Relaxed structures: InAs0.6875P0.3125/GaAs0.0625P0.1875Sb0.75 on InP(001)

Each layer is strained to the substrate's lattice, and an alloy is one quasirandom cell.

Bulk GaAs0.0625P0.1875Sb0.75, strained in its (001) plane (1 As, 16 Ga, 3 P and 12 Sb atoms), relaxed in r2SCAN+rVV10:
32
Lattice="8.3226 0 0 0 8.3226 0 0 0 12.0157" pbc="T T T"
Ga 4.151 4.159 0.529
Ga 4.1 -0.001 0.612
Ga 8.319 4.183 0.786
Ga 0.112 8.297 0.865
Sb 2.149 4.178 2.214
Sb 6.163 4.192 2.216
As 2.171 8.287 2.209
Sb 6.196 8.298 2.219
Ga 2.119 1.975 3.628
Ga 6.227 2.082 3.721
Ga 6.076 6.249 3.839
Ga 2.232 6.325 3.752
Sb 0.03 2.063 5.235
Sb 4.147 2.07 5.237
Sb 0.009 6.26 5.238
P 4.136 6.265 5.217
Ga 4.139 4.317 6.612
Ga 4.156 8.178 6.633
Ga 0.011 4.165 6.813
Ga 8.318 8.32 6.842
Sb 2.155 4.189 8.297
Sb 6.16 4.187 8.294
Sb 2.156 8.299 8.298
Sb 6.156 8.299 8.298
Ga 2.253 2.082 9.845
Ga 6.06 2.067 9.867
Ga 2.231 6.244 9.886
Ga 6.081 6.257 9.904
Sb 0.012 2.062 11.283
P 4.141 2.067 11.288
Sb 0.01 6.26 11.278
P 4.142 6.254 11.295

A superlattice of the two layers (20 As, 24 Ga, 24 In, 10 P and 18 Sb atoms), relaxed in r2SCAN:
96
Lattice="8.3226 0 0 0 8.3226 0 0 0 36.5487" pbc="T T T"
In 4.131 4.3 0.632
In 0.034 4.172 0.718
In 4.195 8.209 0.736
In 8.277 8.313 0.819
As 6.22 4.184 2.214
As 2.107 4.191 2.278
As 2.097 8.299 2.306
P 6.215 8.295 2.286
In 2.109 2.095 3.835
In 6.208 2.055 3.757
In 6.253 6.262 3.805
In 2.067 6.232 3.887
As 8.297 2.094 5.348
As 4.184 2.093 5.404
As 4.186 6.23 5.391
As 8.296 6.231 5.421
In 8.318 0.021 6.942
In 4.165 8.313 6.942
In 8.271 4.142 6.986
In 4.209 4.173 6.985
As 2.083 4.168 8.506
P 6.236 4.169 8.511
As 2.084 8.315 8.507
As 6.238 8.317 8.508
In 6.202 2.122 10.009
In 6.241 6.201 10.044
In 2.126 2.079 10.064
In 2.08 6.243 10.1
As 8.304 2.084 11.548
P 8.301 6.236 11.545
P 4.185 2.084 11.551
P 4.182 6.237 11.552
In 4.215 0.003 13.027
In 4.182 4.157 13.029
In 8.305 4.203 13.064
In 8.268 8.279 13.06
As 2.087 0.001 14.548
As 2.09 4.158 14.584
As 6.235 4.159 14.649
P 6.234 8.321 14.58
In 6.258 2.005 16.147
In 2.057 2.069 16.137
In 2.099 6.252 16.118
In 6.227 6.314 16.133
As 4.146 2.043 17.703
As 0.016 6.275 17.685
As 4.15 6.271 17.72
As 0.01 2.047 17.769
Ga 4.166 4.151 19
Ga 8.321 4.204 19.025
Ga 4.083 0 19.112
Ga 0.099 8.276 19.136
Sb 2.095 4.179 20.569
Sb 6.229 4.196 20.583
As 2.104 8.279 20.591
Sb 6.238 8.291 20.601
Ga 2.071 1.978 21.987
Ga 6.271 2.085 22.083
Ga 2.196 6.314 22.12
Ga 6.11 6.244 22.213
Sb 4.146 2.073 23.547
Sb 0.03 2.064 23.637
Sb 0.011 6.256 23.639
P 4.136 6.26 23.551
Ga 4.141 4.31 24.946
Ga 4.156 8.184 24.961
Ga 0.014 4.164 25.198
Ga 8.319 8.319 25.225
Sb 2.169 4.185 26.649
Sb 6.152 4.185 26.644
Sb 2.169 8.302 26.648
Sb 6.145 8.301 26.649
Ga 2.255 2.082 28.198
Ga 6.058 2.07 28.216
Ga 2.242 6.243 28.228
Ga 6.079 6.254 28.25
Sb 0.011 2.066 29.633
P 4.142 2.07 29.631
Sb 0.015 6.257 29.616
P 4.145 6.251 29.637
Ga 4.15 4.159 30.886
Ga 4.105 0 30.953
Ga 0.002 4.188 31.155
Ga 0.111 8.294 31.218
As 2.184 8.285 32.54
Sb 2.161 4.181 32.581
Sb 6.155 4.197 32.569
Sb 6.187 8.296 32.561
Ga 2.135 1.958 33.969
Ga 6.216 2.081 34.06
Ga 2.257 6.346 34.104
Ga 6.05 6.255 34.191
Sb 0.034 2.042 35.52
Sb 0.01 6.283 35.508
Sb 4.149 2.053 35.596
P 4.135 6.293 35.587
